Relaxed point defects in TeMo7O24 (P1)

Each is one defect in a periodic cell, named by the atoms that it adds and removes. Nearby atoms may have rearranged, and its site needn't be the most stable one. Unless it was free, the lattice is the bulk crystal's, which may come from another functional.

One interstitial Cu atom (CuMo14O48Te2, net moment 1 μB), relaxed in r2SCAN with the lattice free:
65
Lattice="7.2995 0.0447 7.749 7.4506 -7.5931 0.0209 7.3786 7.6007 0.0242" pbc="T T T"
O 12.819 0.053 0.052
O 9.541 0.226 0.108
O 5.286 3.554 0.053
Cu 1.929 -0.262 1.548
O 5.866 -1.981 1.627
O 8.989 -1.854 1.649
Mo 5.426 -0.277 1.61
Mo 9.384 3.8 1.632
O 8.862 5.457 1.551
Mo 9.422 -3.646 1.686
Mo 12.867 -0.265 1.744
O 7.333 0.325 1.666
O 7.372 3.342 1.729
O 7.414 -4.081 1.783
O 13.254 -1.956 1.79
O 14.864 0.353 1.841
O 3.716 -0.452 2.018
O 11.126 -3.511 2.129
Te 9.141 0.073 2.067
O 11.122 4.094 2.1
O 11.094 -0.333 2.191
O 5.192 1.795 2.156
O 12.709 1.877 2.189
Mo 5.669 3.471 2.177
Mo 13.011 3.622 2.216
O 9.545 1.891 2.257
O 9.446 -5.552 2.373
Te 15.316 1.424 3.389
O 5.73 -0.279 3.822
O 8.965 4.155 3.825
O 13.212 -3.759 3.897
O 8.969 -3.466 3.917
O 8.916 -0.299 3.873
O 13.323 -0.133 3.892
O 13.144 3.945 3.919
O 16.285 -0.054 4.081
O 11.134 0.344 5.363
O 8.931 2.031 5.447
O 11.063 -4.101 5.54
Mo 5.701 -0.271 5.549
Mo 16.479 -3.485 5.559
O 11.016 3.571 5.589
O 13.225 -5.774 5.725
Mo 9.085 -3.457 5.657
Mo 13.048 -0.28 5.658
O 18.509 0.318 5.682
Mo 9.393 0.364 5.748
O 13.199 1.923 5.737
O 16.307 1.93 5.702
O 12.626 -1.958 5.84
Mo 12.776 -4.098 6.006
O 14.761 -3.508 6.022
O 9.567 -1.835 6.013
O 16.894 -1.803 5.983
O 7.402 -0.28 5.979
Mo 16.799 0.251 6.031
O 12.61 5.678 5.953
Mo 12.735 3.577 6.07
O 14.729 4.132 6.121
O 14.729 -0.258 6.189
O 9.491 0.412 7.485
O 12.532 0.115 7.644
O 12.658 -4.02 7.729
O 16.828 -3.945 7.75
O 16.869 3.497 7.683
